Relaxed point defects in SiS2 (Ibam)

Each is one defect in a periodic cell, named by the atoms that it adds and removes. Nearby atoms may have rearranged, and its site needn't be the most stable one. Unless it was free, the lattice is the bulk crystal's, which may come from another functional.

P in place of one S atom (PS31Si16, charge +1), loosely relaxed in r2SCAN+rVV10:
48
Lattice="0 0 -11.0485 -11.0746 0 0 -5.5373 9.5435 -5.5243" pbc="T T T"
Si -16.057 9.277 -15.14
S -10.45 8.476 -13.956
S -12.601 5.52 -13.852
S -7.33 6.386 -13.775
S -15.09 8.147 -13.628
Si -2.686 4.381 -12.483
Si -8.394 5.165 -12.39
Si -16.259 9.491 -12.417
S -12.624 3.221 -11.093
S -3.836 5.527 -11.109
P -9.095 0.839 -11.048
S -4.859 1.3 -11.043
S -7.149 4.127 -11.013
S -9.648 6.2 -11.004
S -12.558 8.367 -11.042
S -6.453 8.47 -11.047
Si -2.7 4.387 -9.719
Si -16.255 9.488 -9.679
Si -6.02 0.305 -9.58
Si -8.389 5.16 -9.629
S -15.086 8.146 -8.467
S -0.656 1.021 -8.426
S -12.61 5.527 -8.355
S -3.881 3.289 -8.321
S -9.437 3.923 -8.251
S -7.312 6.373 -8.246
S -7.04 1.393 -8.109
S -10.456 8.467 -8.126
Si -2.672 4.4 -6.955
Si -16.055 9.273 -6.954
Si -5.909 0.019 -6.88
Si -8.389 5.152 -6.87
S -12.597 3.241 -5.584
S -3.782 5.575 -5.571
S -4.619 1.016 -5.516
S -9.636 1.168 -5.524
S -7.164 4.103 -5.479
S -9.648 6.197 -5.492
S -6.153 8.222 -5.522
S -13.014 8.877 -5.516
Si -5.909 0.016 -4.154
Si -2.667 4.392 -4.199
Si -8.4 5.156 -4.102
S -7.039 1.39 -2.922
S -3.859 3.269 -2.829
S -9.445 3.928 -2.715
S -0.653 1.017 -2.621
Si -6.021 0.299 -1.453

One interstitial H atom (HS32Si16, charge -1), loosely relaxed in r2SCAN+rVV10:
49
Lattice="0 0 -11.0485 -11.0746 0 0 -5.5373 9.5435 -5.5243" pbc="T T T"
Si -11.134 9.541 -15.358
Si -16.53 9.535 -15.123
S -12.686 5.888 -13.861
S -10.2 8.573 -13.793
S -7.157 6.076 -13.651
S -15.378 8.4 -13.737
Si -2.762 4.727 -12.496
Si -16.545 9.535 -12.359
Si -8.297 4.878 -12.304
S -4.345 1.071 -11.224
S -12.641 3.621 -11.116
S -3.953 5.817 -11.103
S -12.164 8.194 -11.127
S -9.825 1.129 -10.973
S -7.12 3.704 -10.975
S -6.628 8.413 -10.965
S -9.464 5.944 -10.885
Si -11.008 9.436 -9.867
Si -2.748 4.726 -9.727
Si -8.258 4.807 -9.548
S -6.887 1.252 -8.739
S -12.669 5.882 -8.36
S -9.818 8.378 -8.437
S -3.873 3.568 -8.336
S -1.106 1.103 -8.224
S -7.052 5.936 -8.193
S -15.351 8.43 -8.223
S -9.416 3.724 -8.12
Si -11.035 9.5 -7.091
Si -13.798 4.73 -6.968
Si -6.067 0.374 -6.92
Si -8.239 4.882 -6.769
H -7.043 1.236 -6.196
S -12.211 8.349 -5.751
S -4.357 1.082 -5.683
S -12.607 3.638 -5.576
S -3.906 5.85 -5.592
S -9.84 1.133 -5.465
S -6.614 8.414 -5.467
S -7.061 3.821 -5.356
S -9.428 6.042 -5.427
Si -13.814 4.735 -4.2
Si -10.99 0.007 -4.077
Si -8.272 4.941 -4.019
S -6.652 1.062 -2.958
S -3.904 3.582 -2.837
S -1.076 1.14 -2.692
S -9.433 3.761 -2.671
Si -10.983 0.007 -1.316

One interstitial H atom (HS32Si16, atomic moments summing to 0.5 μB), loosely relaxed in r2SCAN+rVV10:
49
Lattice="0 0 -11.0485 -11.0746 0 0 -5.5373 9.5435 -5.5243" pbc="T T T"
Si -16.329 9.382 -15.028
S -12.617 5.847 -13.798
S -7.171 5.958 -13.79
S -9.988 8.459 -13.834
S -15.404 8.106 -13.521
Si -8.345 4.787 -12.453
Si -13.814 4.735 -12.43
Si -5.487 9.398 -12.318
S -9.897 1.524 -11.391
H -8.759 0.799 -11.337
S -12.662 3.575 -11.057
S -7.161 3.677 -11.059
S -9.534 5.888 -11.063
S -4.392 1.164 -11.043
S -3.901 5.844 -11.027
S -12.29 8.461 -11.042
S -6.722 8.344 -10.938
Si -5.605 0.092 -9.655
Si -2.732 4.708 -9.659
Si -8.337 4.801 -9.674
Si -5.547 9.504 -9.606
S -6.747 1.218 -8.255
S -3.884 3.583 -8.265
S -9.479 3.677 -8.27
S -12.638 5.858 -8.297
S -7.162 5.956 -8.322
S -9.993 8.446 -8.26
S -1.003 1.007 -8.221
S -15.419 8.417 -8.217
Si -5.586 0.042 -6.899
Si -13.786 4.73 -6.901
Si -8.314 4.844 -6.918
S -4.383 1.141 -5.525
S -12.623 3.601 -5.518
S -7.134 3.735 -5.536
S -3.867 5.881 -5.528
S -9.473 5.998 -5.549
S -12.378 8.576 -5.525
S -9.899 1.069 -5.44
S -6.563 8.435 -5.442
Si -8.316 4.86 -4.162
Si -5.577 0.043 -4.145
Si -13.788 4.742 -4.144
S -6.72 1.232 -2.787
S -3.92 3.639 -2.775
S -9.481 3.681 -2.829
S -1.26 1.058 -2.745
Si -0.014 0.025 -1.378
Si -5.594 0.09 -1.387

One interstitial H atom (HS64Si32, charge +1), relaxed in r2SCAN+rVV10:
97
Lattice="0 9.5435 -11.0485 0 9.5435 11.0485 11.0746 9.5435 0" pbc="T T T"
Si 11.054 18.961 -9.583
S 1.212 8.357 -8.264
S 1.554 13.206 -8.288
S 9.474 15.438 -8.288
S 9.936 20.174 -8.292
Si 0.04 9.52 -6.864
Si 2.756 14.306 -6.905
Si 8.306 14.31 -6.904
S 6.707 10.646 -5.537
S 1.187 10.664 -5.511
S 3.923 13.166 -5.532
S 9.478 13.186 -5.522
S 1.593 15.432 -5.52
S 7.136 15.44 -5.527
S 9.927 17.937 -5.527
S 4.336 17.964 -5.53
Si 5.497 19.098 -4.157
Si 0.009 9.525 -4.122
Si 5.528 9.534 -4.147
Si 2.759 14.293 -4.145
Si 8.303 14.312 -4.146
S 3.938 5.872 -2.766
S 1.175 8.397 -2.751
S 6.688 8.395 -2.771
S 4.374 10.676 -2.77
S 1.584 13.169 -2.766
S 7.161 13.151 -2.769
S 3.937 15.412 -2.763
S 9.44 15.469 -2.761
S 9.896 20.187 -2.762
S 4.326 20.299 -2.818
S 7.147 22.721 -2.763
S 6.603 17.979 -2.712
Si 2.743 4.772 -1.389
Si 5.529 9.535 -1.386
Si 2.764 14.285 -1.388
Si 8.296 14.309 -1.388
Si 11.067 19.067 -1.369
Si 5.449 19.186 -1.404
Si 8.308 23.849 -1.379
S 1.211 1.085 0.01
S 3.883 3.609 -0.004
S 1.592 5.914 -0.005
S 4.354 8.416 -0.005
S 1.159 10.655 0.009
S 6.711 10.653 -0.005
S 3.924 13.154 -0.005
S 9.478 13.193 0.001
S 1.598 15.421 -0.004
S 7.117 15.417 0.001
S 9.893 17.943 0.01
S 4.185 18.131 -0.005
H 2.348 19.347 0.007
S 6.644 20.256 -0.004
S 9.469 22.714 0.001
S 7.145 24.985 0
S 9.919 27.461 0.008
Si 2.742 4.772 1.381
Si 5.529 9.535 1.376
Si 2.765 14.284 1.379
Si 8.297 14.31 1.39
Si 11.067 19.068 1.388
Si 5.45 19.185 1.395
Si 8.307 23.849 1.38
S 6.603 17.979 2.703
S 3.936 5.874 2.758
S 1.175 8.399 2.771
S 6.686 8.394 2.761
S 4.375 10.677 2.759
S 1.586 13.167 2.758
S 7.162 13.152 2.77
S 3.938 15.411 2.754
S 9.44 15.47 2.762
S 9.897 20.189 2.78
S 4.325 20.299 2.808
S 7.145 22.72 2.763
Si 0.009 9.527 4.141
Si 5.528 9.534 4.137
Si 2.761 14.292 4.136
Si 8.304 14.313 4.148
Si 5.496 19.097 4.147
S 6.708 10.646 5.527
S 1.187 10.667 5.53
S 3.926 13.165 5.523
S 9.479 13.187 5.524
S 1.595 15.43 5.512
S 7.138 15.441 5.528
S 9.927 17.941 5.546
S 4.337 17.962 5.52
Si 0.041 9.524 6.882
Si 2.759 14.304 6.896
Si 8.307 14.311 6.905
S 1.212 8.36 8.282
S 1.556 13.205 8.279
S 9.475 15.439 8.29
S 9.939 20.178 8.311
Si 11.054 18.964 9.602

One interstitial N atom (NS32Si16, charge -1), loosely relaxed in r2SCAN+rVV10:
49
Lattice="0 0 -11.0485 -11.0746 0 0 -5.5373 9.5435 -5.5243" pbc="T T T"
Si -5.613 9.456 -15.254
S -15.435 8.42 -13.851
S -12.63 5.857 -13.83
S -7.211 5.999 -13.806
S -9.945 8.448 -13.829
Si -13.794 4.752 -12.426
Si -8.288 4.752 -12.422
Si -16.584 9.539 -12.449
S -4.485 1.154 -11.051
S -12.642 3.602 -11.051
S -6.917 3.867 -11.053
S -3.845 5.924 -11.051
S -12.246 8.399 -11.05
N -10.361 0.689 -11.046
S -9.048 1.82 -11.049
S -9.514 5.829 -11.047
S -6.655 8.399 -11.049
Si -5.631 0.007 -9.667
Si -8.292 4.742 -9.677
Si -13.795 4.753 -9.674
Si -16.591 9.538 -9.641
S -6.782 1.119 -8.266
S -1.152 1.107 -8.306
S -9.371 3.575 -8.271
S -3.933 3.645 -8.31
S -12.631 5.858 -8.271
S -7.212 5.989 -8.295
S -9.954 8.438 -8.268
S -15.443 8.417 -8.24
Si -5.568 0.016 -6.908
Si -2.762 4.745 -6.908
Si -8.317 4.82 -6.905
Si -5.618 9.452 -6.834
S -9.899 1.129 -5.518
S -4.4 1.145 -5.519
S -12.697 3.592 -5.525
S -7.09 3.751 -5.525
S -9.551 5.886 -5.526
S -3.92 5.879 -5.526
S -6.845 8.276 -5.515
S -12.283 8.367 -5.521
Si -5.571 0.012 -4.139
Si -2.763 4.746 -4.143
Si -8.315 4.826 -4.146
S -6.786 1.115 -2.78
S -9.366 3.58 -2.777
S -1.165 1.097 -2.735
S -3.935 3.647 -2.742
Si -5.635 0.003 -1.381

One interstitial N atom (NS32Si16, atomic moments summing to 0.6 μB), loosely relaxed in r2SCAN+rVV10:
49
Lattice="0 0 -11.0485 -11.0746 0 0 -5.5373 9.5435 -5.5243" pbc="T T T"
Si -5.643 9.316 -15.206
S -15.409 8.324 -13.853
S -9.98 8.496 -13.852
S -12.592 5.84 -13.831
S -7.228 6.051 -13.827
Si -13.746 4.709 -12.441
Si -8.333 4.884 -12.431
Si -16.551 9.457 -12.439
S -12.591 3.56 -11.06
S -3.816 5.855 -11.058
N -10.375 0.546 -11.044
S -4.468 1.236 -11.048
S -9.085 1.564 -11.048
S -7.045 3.893 -11.048
S -9.556 5.945 -11.041
S -6.623 8.317 -11.046
S -12.256 8.469 -11.048
Si -5.635 0.113 -9.659
Si -13.746 4.707 -9.677
Si -8.33 4.882 -9.658
Si -16.556 9.457 -9.648
S -1.138 1.016 -8.3
S -3.869 3.595 -8.306
S -9.448 3.685 -8.294
S -12.592 5.838 -8.287
S -7.223 6.045 -8.259
S -6.756 1.229 -8.234
S -15.413 8.328 -8.234
S -9.986 8.488 -8.241
Si -5.563 0.07 -6.902
Si -13.771 4.708 -6.916
Si -8.37 4.87 -6.897
Si -5.649 9.318 -6.88
S -9.869 1.054 -5.517
S -4.364 1.166 -5.52
S -12.623 3.561 -5.533
S -7.162 3.785 -5.517
S -3.861 5.841 -5.535
S -9.611 5.929 -5.522
S -6.861 8.193 -5.516
S -12.365 8.549 -5.521
Si -13.773 4.71 -4.152
Si -5.565 0.067 -4.142
Si -8.373 4.874 -4.142
S -6.756 1.228 -2.808
S -3.872 3.599 -2.763
S -1.149 1.012 -2.739
S -9.454 3.689 -2.747
Si -5.636 0.11 -1.385

One interstitial N atom (NS32Si16, charge -3), loosely relaxed in r2SCAN+rVV10:
49
Lattice="0 0 -11.0485 -11.0746 0 0 -5.5373 9.5435 -5.5243" pbc="T T T"
Si -16.478 9.527 -15.268
S -12.716 5.728 -14.336
S -15.341 8.345 -13.919
S -9.777 9.097 -13.676
S -7.193 5.966 -13.586
Si -13.787 4.715 -12.77
Si -16.45 9.492 -12.506
Si -8.374 4.914 -12.156
S -3.793 5.99 -11.489
S -12.553 3.748 -11.357
S -12.186 9.064 -11.224
S -9.787 1.088 -11.148
S -4.489 1.209 -11.107
S -6.475 8.287 -11.145
S -7.26 3.689 -10.829
S -9.441 6.083 -10.745
Si -13.646 5.036 -9.919
Si -16.507 9.484 -9.733
Si -10.92 9.319 -9.551
Si -5.666 0.26 -9.543
Si -8.354 4.832 -9.401
S -3.991 3.72 -9.001
S -12.569 6.206 -8.731
S -7.008 1.291 -8.401
S -0.968 1.136 -8.346
S -15.385 8.333 -8.34
S -9.627 3.821 -8.029
S -7.084 5.813 -7.997
S -10.023 8.109 -7.996
Si -16.526 9.512 -6.986
Si -3.943 3.637 -6.88
Si -11.143 9.417 -6.767
Si -5.205 0.876 -6.669
Si -8.373 4.81 -6.621
N -5.072 2.528 -6.491
S -13 3.354 -5.975
S -4.259 5.534 -5.828
S -9.838 1.122 -5.571
S -6.636 8.437 -5.574
S -9.501 6.053 -5.29
S -12.246 8.389 -5.293
S -7.352 3.622 -5.19
S -3.701 0.44 -5.004
Si -2.905 4.542 -4.53
Si -8.442 4.869 -3.881
S -3.926 3.48 -2.961
S -1.075 1.087 -2.846
S -6.676 0.935 -2.72
S -9.638 3.841 -2.454

One interstitial Zn atom (S32Si16Zn), relaxed in r2SCAN+rVV10:
49
Lattice="0 0 -11.0485 -11.0746 0 0 -5.5373 9.5435 -5.5243" pbc="T T T"
Si -5.495 9.418 -15.334
S -15.391 8.245 -13.996
S -7.155 5.904 -13.803
S -9.959 8.559 -13.682
S -12.669 6.04 -13.595
Si -5.451 9.331 -12.556
Si -8.4 4.807 -12.462
Si -13.771 4.697 -12.347
S -9.876 1.046 -11.166
S -6.468 8.057 -11.171
S -7.298 3.62 -11.079
S -9.534 5.971 -11.081
S -4.495 1.217 -10.958
S -12.547 3.585 -10.997
S -12.305 8.325 -10.959
S -3.99 5.632 -10.945
Si -5.438 9.345 -9.811
Si -8.4 4.81 -9.699
Si -5.627 0.031 -9.593
Si -13.731 4.674 -9.595
S -7.155 5.915 -8.363
S -15.362 8.276 -8.366
S -1.115 0.948 -8.349
S -6.933 1.082 -8.269
S -9.575 3.747 -8.274
S -12.624 6.011 -8.342
S -9.935 8.582 -8.264
S -3.639 3.544 -8.073
Si -5.477 9.44 -7.032
Si -8.347 4.874 -6.937
Si -5.76 0.029 -6.842
Si -13.647 4.925 -6.835
S -9.793 0.914 -5.671
Zn -2.087 1.439 -5.656
S -6.692 8.334 -5.676
S -7.23 3.702 -5.561
S -9.411 6.096 -5.553
S -4.819 1.348 -5.457
S -3.872 5.93 -5.473
S -12.219 8.36 -5.463
S -12.284 4.103 -5.422
Si -8.349 4.866 -4.178
Si -5.745 0.043 -4.053
Si -13.684 4.951 -4.058
S -1.093 0.976 -2.974
S -3.71 3.598 -2.818
S -9.578 3.744 -2.838
S -6.897 1.117 -2.628
Si -5.607 0.05 -1.304

One interstitial Zn atom (S32Si16Zn, charge -1, atomic moments summing to 0.4 μB), relaxed in r2SCAN+rVV10:
49
Lattice="0 0 -11.0485 -11.0746 0 0 -5.5373 9.5435 -5.5243" pbc="T T T"
Si -5.491 9.425 -15.337
S -15.382 8.254 -14
S -7.16 5.92 -13.817
S -9.942 8.576 -13.687
S -12.672 6.045 -13.612
Si -5.454 9.338 -12.558
Si -8.397 4.817 -12.466
Si -13.765 4.709 -12.345
S -9.875 1.053 -11.177
S -6.459 8.042 -11.179
S -7.29 3.628 -11.085
S -9.53 5.982 -11.082
S -4.502 1.232 -10.962
S -12.535 3.602 -10.996
S -3.984 5.655 -10.95
S -12.297 8.314 -10.964
Si -5.442 9.347 -9.817
Si -8.397 4.814 -9.701
Si -5.626 0.048 -9.585
Si -13.728 4.689 -9.591
S -7.155 5.922 -8.362
S -15.362 8.269 -8.372
S -1.122 0.956 -8.348
S -6.922 1.11 -8.259
S -9.582 3.744 -8.282
S -12.629 6.031 -8.324
S -9.943 8.561 -8.247
S -3.631 3.511 -8.09
Si -5.483 9.436 -7.039
Si -8.356 4.873 -6.939
Si -5.74 0.048 -6.83
Si -13.654 4.902 -6.836
S -9.786 0.92 -5.673
Zn -2.099 1.429 -5.687
S -6.69 8.326 -5.67
S -7.237 3.693 -5.563
S -9.428 6.095 -5.556
S -3.89 5.902 -5.468
S -4.786 1.362 -5.431
S -12.288 4.061 -5.42
S -12.222 8.357 -5.442
Si -8.358 4.863 -4.181
Si -13.688 4.923 -4.058
Si -5.744 0.037 -4.046
S -1.115 0.97 -2.989
S -3.703 3.575 -2.795
S -9.582 3.741 -2.831
S -6.909 1.11 -2.618
Si -5.615 0.042 -1.296

One interstitial Zn atom (S32Si16Zn, charge +1, atomic moments summing to 0.5 μB), relaxed in r2SCAN+rVV10:
49
Lattice="0 0 -11.0485 -11.0746 0 0 -5.5373 9.5435 -5.5243" pbc="T T T"
Si -5.51 9.375 -15.208
S -7.238 5.946 -14
S -15.402 8.27 -13.824
S -9.917 8.478 -13.776
S -12.471 5.785 -13.526
Si -8.384 4.724 -12.67
Si -5.528 9.388 -12.458
Si -13.756 4.715 -12.201
S -9.679 5.785 -11.346
S -7.2 3.66 -11.246
S -9.92 0.974 -11.088
S -6.724 8.261 -11.096
S -4.349 1.197 -11.01
S -12.227 8.485 -11.012
S -3.84 5.925 -10.87
S -12.704 3.538 -10.768
Si -8.498 4.719 -9.942
Si -5.557 9.374 -9.705
Si -5.528 0.075 -9.635
Si -13.78 4.818 -9.464
S -9.582 3.57 -8.495
S -7.419 6.008 -8.548
S -1.161 0.956 -8.322
S -6.693 1.216 -8.259
S -15.485 8.196 -8.311
S -9.905 8.497 -8.258
S -12.517 5.889 -8.116
S -3.946 3.818 -7.997
Si -8.528 4.81 -7.147
Si -5.535 0.078 -6.873
Zn -5.528 5.693 -6.939
Si -5.543 9.385 -6.933
Si -13.625 4.806 -6.669
S -7.118 3.834 -5.83
S -9.638 5.889 -5.7
S -9.911 0.971 -5.541
S -4.373 1.22 -5.492
S -6.68 8.217 -5.548
S -12.227 8.492 -5.493
S -12.554 3.576 -5.325
S -3.675 5.99 -5.27
Si -8.36 4.826 -4.358
Si -5.535 0.082 -4.111
Si -13.649 4.712 -3.879
S -9.421 3.532 -3.054
S -1.157 0.974 -2.785
S -6.704 1.206 -2.727
S -3.859 3.64 -2.573
Si -5.527 0.082 -1.348

One interstitial Zn atom (S32Si16Zn, charge -2), relaxed in r2SCAN+rVV10:
49
Lattice="0 0 -11.0485 -11.0746 0 0 -5.5373 9.5435 -5.5243" pbc="T T T"
Si -11.178 9.281 -15.107
S -12.574 5.487 -14.081
S -7.034 6.051 -13.756
S -15.233 8.63 -13.768
S -10.058 8.139 -13.702
Si -2.637 4.488 -12.619
Si -8.279 4.943 -12.468
Si -11.197 9.309 -12.327
S -3.856 5.638 -11.308
S -12.428 3.562 -11.193
S -9.639 5.952 -11.167
S -6.533 8.722 -11.184
S -4.466 0.614 -11.124
S -9.588 1.248 -11.141
S -12.602 8.29 -11.079
S -7.059 3.967 -11.031
Si -2.816 4.431 -9.892
Si -10.763 0.244 -9.674
Si -8.265 5.166 -9.738
Si -11.416 9.204 -9.562
S -3.855 2.838 -8.997
S -7.409 6.816 -8.745
S -11.798 1.544 -8.343
S -15.402 8.485 -8.33
S -6.615 1.052 -8.204
S -13.391 5.591 -8.227
S -10.571 7.784 -8.226
S -8.869 3.964 -8.14
Si -3.613 4.098 -7.244
Si -7.615 5.433 -7.068
Si -10.797 0.331 -6.918
Si -11.409 9.111 -6.808
Zn -5.58 4.75 -6.223
S -2.188 3.344 -5.756
S -9.037 5.991 -5.502
S -6.524 8.708 -5.452
S -9.719 1.396 -5.431
S -4.459 0.646 -5.287
S -12.525 8.157 -5.277
S -6.792 3.233 -4.914
S -4.274 6.132 -4.882
Si -3.045 4.602 -4.255
Si -10.94 0.188 -4.165
Si -7.991 4.718 -4.129
S -3.911 3.294 -2.755
S -9.38 3.771 -2.782
S -1.014 1.285 -2.749
S -6.848 0.913 -2.612
Si -10.889 0.161 -1.395

One interstitial Cu atom (CuS32Si16, charge +1), relaxed in r2SCAN+rVV10:
49
Lattice="0 0 -11.0485 -11.0746 0 0 -5.5373 9.5435 -5.5243" pbc="T T T"
Si -11.065 9.494 -15.205
S -12.813 5.915 -13.801
S -7.014 5.913 -13.835
S -9.9 8.372 -13.817
S -15.433 8.469 -13.8
Si -8.157 4.769 -12.431
Si -2.908 4.769 -12.433
Si -11.072 9.502 -12.441
S -4.362 1.073 -11.066
S -12.806 3.628 -11.065
S -9.327 5.915 -11.062
S -12.236 8.365 -11.064
S -9.906 1.169 -11.049
S -7.011 3.625 -11.03
S -4.056 5.914 -11.033
S -6.707 8.466 -11.05
Si -11.066 0.045 -9.659
Si -8.201 4.756 -9.69
Si -2.864 4.785 -9.693
Si -11.076 9.494 -9.677
S -6.694 1.091 -8.303
S -1.161 1.18 -8.281
S -9.44 3.662 -8.337
S -12.705 5.876 -8.335
S -15.455 8.438 -8.283
S -9.899 8.363 -8.303
S -3.963 3.592 -8.227
S -7.107 5.949 -8.22
Si -11.069 0.051 -6.898
Si -13.795 4.768 -6.908
Si -8.352 4.766 -6.906
Cu -5.534 4.773 -6.907
Si -11.07 9.487 -6.917
S -7.107 3.587 -5.589
S -3.964 5.947 -5.588
S -4.38 1.098 -5.53
S -9.902 1.174 -5.509
S -12.702 3.663 -5.481
S -9.445 5.87 -5.478
S -12.234 8.357 -5.532
S -6.694 8.444 -5.509
Si -11.078 0.04 -4.137
Si -8.205 4.78 -4.123
Si -2.865 4.753 -4.124
S -6.711 1.067 -2.768
S -1.169 1.166 -2.752
S -4.053 3.62 -2.783
S -9.331 3.623 -2.747
Si -11.076 0.034 -1.374

One interstitial Cu atom (CuS32Si16, charge -1), loosely relaxed in r2SCAN+rVV10:
49
Lattice="0 0 -11.0485 -11.0746 0 0 -5.5373 9.5435 -5.5243" pbc="T T T"
S -15.687 8.907 -14.411
S -7.23 5.891 -14.15
S -9.734 8.495 -13.552
S -12.776 6.133 -13.425
Si -8.334 4.681 -12.779
Si -10.988 9.528 -12.186
Si -13.826 4.849 -12.071
S -10.127 1.278 -11.704
S -6.309 7.929 -11.478
S -7.109 3.632 -11.382
S -9.569 5.733 -11.393
S -4.372 1.233 -10.781
S -12.62 3.668 -10.775
S -12.021 8.305 -10.778
S -3.929 5.848 -10.641
Si -0.566 0.524 -10.127
Si -8.354 4.674 -10.006
Si -5.265 9.073 -10.037
Si -5.433 0.008 -9.402
Si -11.032 9.538 -9.364
Si -13.762 4.738 -9.335
S -9.438 3.47 -8.622
S -7.272 5.893 -8.639
S -15.341 8.147 -8.42
S -6.692 1.03 -8.029
S -12.545 5.857 -7.979
S -9.762 8.526 -8.019
S -3.937 3.755 -7.91
S -1.475 1.459 -7.403
Si -8.352 4.695 -7.254
Si -5.602 9.393 -7.28
Si -11.071 0.046 -7.145
Si -13.812 4.887 -6.57
S -6.84 8.355 -5.992
S -7.096 3.675 -5.866
S -9.572 5.754 -5.866
S -9.546 0.691 -5.738
Cu -2.23 1.599 -5.316
S -3.938 6.07 -5.261
S -12.074 8.359 -5.253
S -4.486 1.288 -5.232
S -12.651 3.86 -5.086
Si -8.335 4.715 -4.486
Si -13.899 5.016 -3.789
S -1.15 0.71 -3.445
S -9.431 3.503 -3.127
S -6.741 1.04 -2.486
S -3.924 3.774 -2.454
Si -5.462 0.027 -1.11

One interstitial Cu atom (CuS32Si16, charge -3), loosely relaxed in r2SCAN+rVV10:
49
Lattice="0 0 -11.0485 -11.0746 0 0 -5.5373 9.5435 -5.5243" pbc="T T T"
Si -5.498 9.252 -15.562
S -15.458 8.066 -14.191
S -12.297 5.934 -13.895
S -7.303 5.265 -13.822
S -9.946 8.649 -13.338
Si -5.517 9.225 -12.802
Si -13.711 5.031 -12.545
Si -8.654 4.491 -12.434
S -14.622 6.551 -11.482
S -9.907 0.867 -11.409
S -6.77 8.182 -11.424
S -13.14 3.632 -11.119
S -9.83 5.77 -11.139
S -7.452 3.596 -10.863
S -4.527 1.401 -10.509
S -12.189 8.578 -10.514
Si -5.569 9.265 -10.034
Si -3.424 4.912 -9.756
Si -8.645 4.855 -9.645
Si -5.632 0.18 -9.181
S -1.064 0.876 -8.66
S -15.455 8.185 -8.636
S -12.649 5.663 -8.536
S -7.714 6.398 -8.54
S -9.415 3.688 -8.058
S -6.887 1.215 -7.762
S -3.408 2.877 -7.829
S -9.987 8.684 -7.702
Si -5.561 9.31 -7.264
Cu -5.465 2.888 -7.097
Si -13.472 4.518 -6.999
Si -8.222 5.096 -6.884
Si -5.554 0.195 -6.387
S -6.392 4.573 -6.071
S -9.909 0.82 -5.884
S -6.732 8.198 -5.883
S -14.492 5.954 -5.738
S -12.244 3.627 -5.47
S -9.434 5.766 -5.325
S -4.411 1.367 -5.017
S -12.322 8.606 -5.042
Si -13.456 4.867 -4.257
Si -8.417 3.928 -4.233
Si -5.568 0.238 -3.612
S -1.219 0.836 -3.138
S -3.794 3.961 -2.968
S -9.941 3.345 -2.519
S -6.794 1.379 -2.291
Si -5.663 0.273 -0.863

One interstitial Cu atom (CuS32Si16, charge -2, atomic moments summing to 0.4 μB), relaxed in r2SCAN+rVV10:
49
Lattice="0 0 -11.0485 -11.0746 0 0 -5.5373 9.5435 -5.5243" pbc="T T T"
S -7.137 5.895 -13.869
S -15.233 8.384 -13.869
S -9.694 8.56 -13.936
S -12.543 5.839 -13.832
Si -13.733 4.816 -12.379
Si -8.195 4.79 -12.39
Si -5.395 9.296 -12.351
S -6.576 7.919 -11.41
S -4.351 1.201 -11.227
S -12.094 8.274 -11.208
S -3.79 6.026 -11.053
S -9.718 1.004 -11.042
S -12.58 3.723 -10.958
S -6.978 3.714 -11.002
S -9.419 5.852 -11.001
Si -5.406 0.036 -9.793
Si -11.066 9.464 -9.772
Si -10.932 0.017 -9.601
Si -8.248 4.73 -9.617
Si -13.758 4.901 -9.639
S -6.67 1.12 -8.476
S -9.743 8.467 -8.416
S -5.155 8.478 -8.431
S -9.452 3.52 -8.329
S -3.889 3.708 -8.319
S -0.947 1.117 -8.155
S -12.663 6.038 -8.208
S -7.166 5.817 -8.149
Si -5.484 0.021 -7.06
Si -10.989 9.492 -7.026
Si -8.358 4.615 -6.867
Si -13.849 4.821 -6.885
S -4.542 1.347 -5.589
S -12.025 8.309 -5.594
S -7.178 3.501 -5.494
S -12.727 3.581 -5.502
S -9.543 5.707 -5.469
S -3.948 5.92 -5.47
S -9.888 0.957 -5.424
S -6.76 8.585 -5.388
Cu -2.371 1.353 -5.298
Si -0.653 0.403 -4.216
Si -8.301 4.646 -4.093
Si -13.842 4.784 -4.105
S -6.797 0.906 -2.837
S -3.947 3.75 -2.674
S -9.35 3.54 -2.625
S -1.094 1.718 -2.345
Si -0.145 0.2 -1.324

One interstitial Cu atom (CuS32Si16, atomic moments summing to 0.4 μB), relaxed in r2SCAN+rVV10:
49
Lattice="0 0 -11.0485 -11.0746 0 0 -5.5373 9.5435 -5.5243" pbc="T T T"
Si -11.085 9.503 -15.259
S -12.678 5.767 -13.922
S -15.403 8.419 -13.763
S -9.866 8.475 -13.833
S -7.08 5.989 -13.676
Si -2.747 4.671 -12.499
Si -11.184 9.513 -12.518
Si -8.229 4.859 -12.28
S -9.669 1.05 -11.085
S -4.42 1.11 -11.129
S -12.62 3.578 -11.121
S -3.906 5.82 -11.128
S -12.278 8.305 -11.127
S -6.857 8.846 -11.107
S -7.065 3.726 -10.901
S -9.381 6.007 -10.899
Si -10.909 0.019 -9.704
Si -2.736 4.693 -9.747
Si -11.201 9.469 -9.7
Si -8.224 4.863 -9.518
S -6.808 1.059 -8.412
S -0.955 1.306 -8.405
S -3.921 3.516 -8.405
S -12.676 5.827 -8.351
S -15.439 8.387 -8.382
S -9.905 8.415 -8.376
S -9.401 3.723 -8.155
S -7.07 5.985 -8.12
Si -10.959 0.183 -6.962
Si -2.781 4.643 -7.005
Si -11.103 9.472 -6.958
Si -8.256 4.849 -6.755
S -4.634 1.254 -5.551
S -12.715 3.384 -5.583
S -3.934 5.755 -5.591
S -12.179 8.274 -5.566
S -9.741 1.19 -5.535
S -6.602 8.453 -5.514
Cu -2.417 1.287 -5.361
S -7.106 3.711 -5.37
S -9.445 5.962 -5.375
Si -2.808 4.607 -4.196
Si -10.998 0.156 -4.142
Si -8.263 4.849 -3.99
S -6.835 1.005 -2.765
S -3.949 3.504 -2.782
S -1.061 1.251 -2.727
S -9.407 3.718 -2.593
Si -10.952 0 -1.395
